Relaxed structures from a DFT study of Cp adsorbed on Si-terminated MnP-type RhSi(011) (axes b < a < c)

They can include metastable forms and reference structures, such as a clean host or a free molecule. Learned potentials proposed many of the starting structures, and made any amorphous part.

A slab (C5H5Rh48Si48), relaxed in rev-vdW-DF2 with the first 48 atoms held:
106
Lattice="13.2151 0 0 -5.5688 11.9845 0 0 0 22.5" pbc="T T F"
Si 12.645 1.027 6
Si 5.431 1.414 6
Si 7.949 4.023 6
Si 0.735 4.41 6
Si 3.253 7.019 6
Si 9.255 7.406 6
Si -1.443 10.016 6
Si 4.559 10.403 6
Rh 10.353 0.718 6.726
Rh 1.421 2.201 6.726
Rh 5.657 3.714 6.726
Rh 9.94 5.197 6.726
Rh 0.961 6.71 6.726
Rh 5.244 8.194 6.726
Rh -3.735 9.707 6.726
Rh 0.548 11.19 6.726
Rh 3.475 0.243 6.992
Rh 7.711 1.756 6.992
Rh -1.221 3.239 6.992
Rh 3.015 4.752 6.992
Rh 7.298 6.235 6.992
Rh -1.681 7.748 6.992
Rh 2.602 9.231 6.992
Rh 6.838 10.744 6.992
Si 3.701 2.543 7.718
Si 9.702 2.93 7.718
Si -0.995 5.539 7.718
Si 5.006 5.926 7.718
Si 7.524 8.535 7.718
Si 0.31 8.922 7.718
Si 2.828 11.531 7.718
Si -4.386 11.918 7.718
Si 0.161 2.173 8.795
Si 6.162 2.559 8.795
Si 8.68 5.169 8.795
Si 1.466 5.556 8.795
Si 3.984 8.165 8.795
Si -3.23 8.552 8.795
Si -0.712 11.161 8.795
Si 5.289 11.548 8.795
Rh 6.848 0.35 9.521
Rh 11.084 1.863 9.521
Rh 2.152 3.346 9.521
Rh 6.388 4.859 9.521
Rh -2.544 6.343 9.521
Rh 1.692 7.856 9.521
Rh 5.975 9.339 9.521
Rh -3.004 10.852 9.521
Rh 4.223 1.394 9.73
Rh 8.443 2.92 9.733
Rh 3.743 5.92 9.725
Rh 8.043 7.386 9.73
Rh -0.95 8.918 9.721
Rh 3.349 10.38 9.724
Rh 7.567 11.911 9.731
Rh -0.464 4.402 9.753
Si 9.124 0.705 10.484
Si 1.927 1.081 10.478
Si 4.434 3.705 10.469
Si 10.448 4.076 10.501
Si -0.249 6.71 10.493
Si 5.747 7.077 10.475
Si 8.248 9.697 10.474
Si 1.063 10.062 10.478
Si 5.618 0.457 11.669
Si 11.693 0.802 11.666
Si 0.903 3.436 11.661
Si 7.021 3.79 11.666
Si 9.437 6.451 11.66
Si 2.252 6.812 11.682
Si 4.722 9.454 11.663
Si -2.39 9.767 11.653
Rh 3.01 4.567 12.227
Rh -1.67 7.558 12.213
Rh 3.31 0.162 12.25
Rh 7.707 1.577 12.265
Rh -1.4 3.154 12.289
Rh 7.13 6.165 12.255
Rh 2.428 9.156 12.254
Rh 6.829 10.568 12.253
Rh 0.711 1.162 12.503
Rh 5.016 2.638 12.491
Rh 9.238 4.178 12.528
Rh 0.32 5.588 12.5
Rh 4.517 7.155 12.485
Rh 8.828 8.625 12.492
Rh -0.176 10.143 12.467
Rh 4.135 11.63 12.503
Si 2.717 2.336 13.031
Si 5.233 4.949 13.019
Si 6.517 8.336 13.032
Si -4.155 10.929 13.033
Si 9.929 1.947 13.065
Si -1.977 5.369 13.071
Si 1.826 11.309 13.056
Si 0.499 7.957 13.255
H 2.08 5.657 14.706
C 1.068 6.005 14.907
H -0.037 4.116 15.24
C 0.708 7.421 15.175
C -0.021 5.205 15.266
H 1.462 8.1 15.592
C -1.059 6.054 15.798
C -0.625 7.359 15.775
H -1.199 8.231 16.084
H -2.026 5.708 16.162

A slab (C5H5Rh48Si48), relaxed in rev-vdW-DF2 with the first 48 atoms held:
106
Lattice="13.2151 0 0 -5.5688 11.9845 0 0 0 22.5" pbc="T T F"
Si 12.645 1.027 6
Si 5.431 1.414 6
Si 7.949 4.023 6
Si 0.735 4.41 6
Si 3.253 7.019 6
Si 9.255 7.406 6
Si -1.443 10.016 6
Si 4.559 10.403 6
Rh 10.353 0.718 6.726
Rh 1.421 2.201 6.726
Rh 5.657 3.714 6.726
Rh 9.94 5.197 6.726
Rh 0.961 6.71 6.726
Rh 5.244 8.194 6.726
Rh -3.735 9.707 6.726
Rh 0.548 11.19 6.726
Rh 3.475 0.243 6.992
Rh 7.711 1.756 6.992
Rh -1.221 3.239 6.992
Rh 3.015 4.752 6.992
Rh 7.298 6.235 6.992
Rh -1.681 7.748 6.992
Rh 2.602 9.231 6.992
Rh 6.838 10.744 6.992
Si 3.701 2.543 7.718
Si 9.702 2.93 7.718
Si -0.995 5.539 7.718
Si 5.006 5.926 7.718
Si 7.524 8.535 7.718
Si 0.31 8.922 7.718
Si 2.828 11.531 7.718
Si -4.386 11.918 7.718
Si 0.161 2.173 8.795
Si 6.162 2.559 8.795
Si 8.68 5.169 8.795
Si 1.466 5.556 8.795
Si 3.984 8.165 8.795
Si -3.23 8.552 8.795
Si -0.712 11.161 8.795
Si 5.289 11.548 8.795
Rh 6.848 0.35 9.521
Rh 11.084 1.863 9.521
Rh 2.152 3.346 9.521
Rh 6.388 4.859 9.521
Rh -2.544 6.343 9.521
Rh 1.692 7.856 9.521
Rh 5.975 9.339 9.521
Rh -3.004 10.852 9.521
Rh 8.439 2.924 9.725
Rh -0.476 4.39 9.73
Rh 3.746 5.921 9.721
Rh 8.045 7.384 9.724
Rh -0.952 8.915 9.731
Rh 3.35 10.383 9.73
Rh 7.57 11.909 9.733
Rh 4.232 1.406 9.753
Si 9.13 0.709 10.469
Si 1.929 1.08 10.501
Si 4.447 3.714 10.493
Si 10.443 4.081 10.475
Si -0.271 6.701 10.475
Si 5.759 7.066 10.478
Si 8.251 9.694 10.484
Si 1.054 10.069 10.478
Si 5.6 0.441 11.662
Si 11.717 0.795 11.666
Si 0.919 3.456 11.661
Si 6.949 3.816 11.682
Si 9.419 6.459 11.663
Si 2.306 6.771 11.653
Si 4.746 9.446 11.669
Si -2.395 9.791 11.667
Rh 7.706 1.572 12.228
Rh 3.026 4.563 12.214
Rh 3.297 0.159 12.29
Rh -1.388 3.169 12.255
Rh 7.125 6.161 12.253
Rh -1.69 7.573 12.253
Rh 2.438 9.151 12.251
Rh 6.834 10.566 12.265
Rh 0.719 1.182 12.528
Rh 5.016 2.594 12.501
Rh 9.214 4.16 12.486
Rh 0.309 5.629 12.492
Rh 4.521 7.147 12.467
Rh 8.831 8.634 12.503
Rh -0.162 10.151 12.503
Rh 4.143 11.627 12.491
Si 9.93 1.954 13.019
Si -2.002 5.341 13.033
Si 0.541 7.934 13.033
Si 1.845 11.325 13.031
Si 2.719 2.373 13.071
Si 6.522 8.313 13.056
Si -4.158 10.936 13.065
Si 5.197 4.961 13.255
H 6.77 2.656 14.714
C 5.761 3.014 14.917
C 5.413 4.434 15.177
H 4.641 1.136 15.261
C 4.667 2.225 15.282
H 6.172 5.11 15.585
C 3.636 3.085 15.809
C 4.08 4.386 15.778
H 3.514 5.265 16.082
H 2.665 2.751 16.175

A slab (C5H5Rh48Si48), relaxed in rev-vdW-DF2 with the first 48 atoms held:
106
Lattice="13.2151 0 0 -5.5688 11.9845 0 0 0 22.5" pbc="T T F"
Si 12.645 1.027 6
Si 5.431 1.414 6
Si 7.949 4.023 6
Si 0.735 4.41 6
Si 3.253 7.019 6
Si 9.255 7.406 6
Si -1.443 10.016 6
Si 4.559 10.403 6
Rh 10.353 0.718 6.726
Rh 1.421 2.201 6.726
Rh 5.657 3.714 6.726
Rh 9.94 5.197 6.726
Rh 0.961 6.71 6.726
Rh 5.244 8.194 6.726
Rh -3.735 9.707 6.726
Rh 0.548 11.19 6.726
Rh 3.475 0.243 6.992
Rh 7.711 1.756 6.992
Rh -1.221 3.239 6.992
Rh 3.015 4.752 6.992
Rh 7.298 6.235 6.992
Rh -1.681 7.748 6.992
Rh 2.602 9.231 6.992
Rh 6.838 10.744 6.992
Si 3.701 2.543 7.718
Si 9.702 2.93 7.718
Si -0.995 5.539 7.718
Si 5.006 5.926 7.718
Si 7.524 8.535 7.718
Si 0.31 8.922 7.718
Si 2.828 11.531 7.718
Si -4.386 11.918 7.718
Si 0.161 2.173 8.795
Si 6.162 2.559 8.795
Si 8.68 5.169 8.795
Si 1.466 5.556 8.795
Si 3.984 8.165 8.795
Si -3.23 8.552 8.795
Si -0.712 11.161 8.795
Si 5.289 11.548 8.795
Rh 6.848 0.35 9.521
Rh 11.084 1.863 9.521
Rh 2.152 3.346 9.521
Rh 6.388 4.859 9.521
Rh -2.544 6.343 9.521
Rh 1.692 7.856 9.521
Rh 5.975 9.339 9.521
Rh -3.004 10.852 9.521
Rh 4.225 1.397 9.716
Rh 8.441 2.92 9.73
Rh -0.471 4.391 9.732
Rh 3.745 5.915 9.735
Rh 8.048 7.389 9.731
Rh -0.953 8.914 9.73
Rh 3.352 10.384 9.731
Rh 7.563 11.908 9.723
Si 9.125 0.709 10.479
Si 1.92 1.082 10.475
Si 4.426 3.702 10.482
Si 10.449 4.08 10.481
Si -0.267 6.704 10.478
Si 5.752 7.08 10.488
Si 8.257 9.703 10.492
Si 1.056 10.072 10.474
Si 5.613 0.469 11.653
Si 11.709 0.789 11.66
Si 0.926 3.446 11.671
Si 7.012 3.799 11.665
Si 9.438 6.464 11.665
Si 2.323 6.781 11.667
Si 4.757 9.454 11.665
Si -2.419 9.803 11.696
Rh 3.317 0.175 12.198
Rh 6.849 10.558 12.239
Rh 7.714 1.583 12.259
Rh -1.381 3.166 12.259
Rh 3.012 4.564 12.271
Rh 7.138 6.172 12.267
Rh -1.681 7.58 12.258
Rh 2.446 9.159 12.252
Rh 0.708 1.143 12.487
Rh 5.025 2.647 12.5
Rh 9.238 4.17 12.501
Rh 0.323 5.636 12.494
Rh 4.543 7.17 12.509
Rh 8.844 8.637 12.493
Rh -0.161 10.155 12.489
Rh 4.146 11.63 12.498
Si 9.94 1.953 13.039
Si 2.725 2.303 13.05
Si 5.24 4.952 13.043
Si -1.979 5.347 13.035
Si 0.548 7.946 13.03
Si 1.836 11.333 13.032
Si 6.543 8.357 13.072
Si -4.134 10.95 13.26
H 12.637 0.234 15.123
C 0.499 0.284 15.274
C -4.159 11.11 15.27
C 1.245 1.415 15.582
H -4.501 10.127 15.611
H 0.849 2.428 15.658
C -2.863 11.637 15.681
C 2.603 1.018 15.844
H -1.959 11.039 15.783
H 3.415 1.692 16.115

A slab (C5H5Rh48Si48), relaxed in rev-vdW-DF2 with the first 48 atoms held:
106
Lattice="13.2151 0 0 -5.5688 11.9845 0 0 0 22.5" pbc="T T F"
Si 12.645 1.027 6
Si 5.431 1.414 6
Si 7.949 4.023 6
Si 0.735 4.41 6
Si 3.253 7.019 6
Si 9.255 7.406 6
Si -1.443 10.016 6
Si 4.559 10.403 6
Rh 10.353 0.718 6.726
Rh 1.421 2.201 6.726
Rh 5.657 3.714 6.726
Rh 9.94 5.197 6.726
Rh 0.961 6.71 6.726
Rh 5.244 8.194 6.726
Rh -3.735 9.707 6.726
Rh 0.548 11.19 6.726
Rh 3.475 0.243 6.992
Rh 7.711 1.756 6.992
Rh -1.221 3.239 6.992
Rh 3.015 4.752 6.992
Rh 7.298 6.235 6.992
Rh -1.681 7.748 6.992
Rh 2.602 9.231 6.992
Rh 6.838 10.744 6.992
Si 3.701 2.543 7.718
Si 9.702 2.93 7.718
Si -0.995 5.539 7.718
Si 5.006 5.926 7.718
Si 7.524 8.535 7.718
Si 0.31 8.922 7.718
Si 2.828 11.531 7.718
Si -4.386 11.918 7.718
Si 0.161 2.173 8.795
Si 6.162 2.559 8.795
Si 8.68 5.169 8.795
Si 1.466 5.556 8.795
Si 3.984 8.165 8.795
Si -3.23 8.552 8.795
Si -0.712 11.161 8.795
Si 5.289 11.548 8.795
Rh 6.848 0.35 9.521
Rh 11.084 1.863 9.521
Rh 2.152 3.346 9.521
Rh 6.388 4.859 9.521
Rh -2.544 6.343 9.521
Rh 1.692 7.856 9.521
Rh 5.975 9.339 9.521
Rh -3.004 10.852 9.521
Rh 4.224 1.395 9.731
Rh 8.444 2.924 9.736
Rh -0.469 4.387 9.717
Rh 3.744 5.92 9.729
Rh 8.052 7.387 9.727
Rh 3.356 10.383 9.722
Rh 7.568 11.906 9.732
Rh -0.957 8.908 9.751
Si 9.126 0.706 10.491
Si 1.932 1.077 10.479
Si 4.427 3.705 10.476
Si 10.46 4.089 10.476
Si -0.279 6.711 10.487
Si 5.754 7.076 10.472
Si 8.252 9.691 10.477
Si 1.08 10.062 10.451
Si -2.396 9.776 11.649
Si 5.624 0.472 11.67
Si 11.7 0.783 11.669
Si 0.908 3.429 11.652
Si 7.003 3.775 11.662
Si 9.485 6.419 11.686
Si 2.263 6.802 11.709
Si 4.737 9.453 11.663
Rh -1.4 3.145 12.225
Rh 3.003 4.574 12.239
Rh 7.144 6.154 12.239
Rh 2.441 9.153 12.235
Rh 3.32 0.163 12.258
Rh 7.712 1.567 12.269
Rh -1.7 7.577 12.332
Rh 6.842 10.556 12.26
Rh 0.3 5.589 12.403
Rh -0.167 10.142 12.407
Rh 0.718 1.155 12.501
Rh 5.009 2.643 12.504
Rh 9.224 4.147 12.458
Rh 4.529 7.155 12.488
Rh 8.841 8.619 12.496
Rh 4.146 11.626 12.507
Si 2.71 2.342 13.037
Si 5.237 4.952 13.023
Si 6.534 8.32 13.029
Si -4.15 10.928 13.04
Si 1.83 11.3 13.048
Si 9.945 1.95 13.071
Si -1.981 5.305 13.238
Si 0.549 7.942 13.226
C -1.645 7.498 14.567
H -2.377 8.268 14.833
C -1.974 6.071 15.013
C -0.193 7.772 15.006
H 10.285 5.938 15.542
H -0.051 8.707 15.575
C -0.746 5.593 15.706
C 0.236 6.521 15.688
H -0.646 4.583 16.107
H 1.244 6.375 16.08
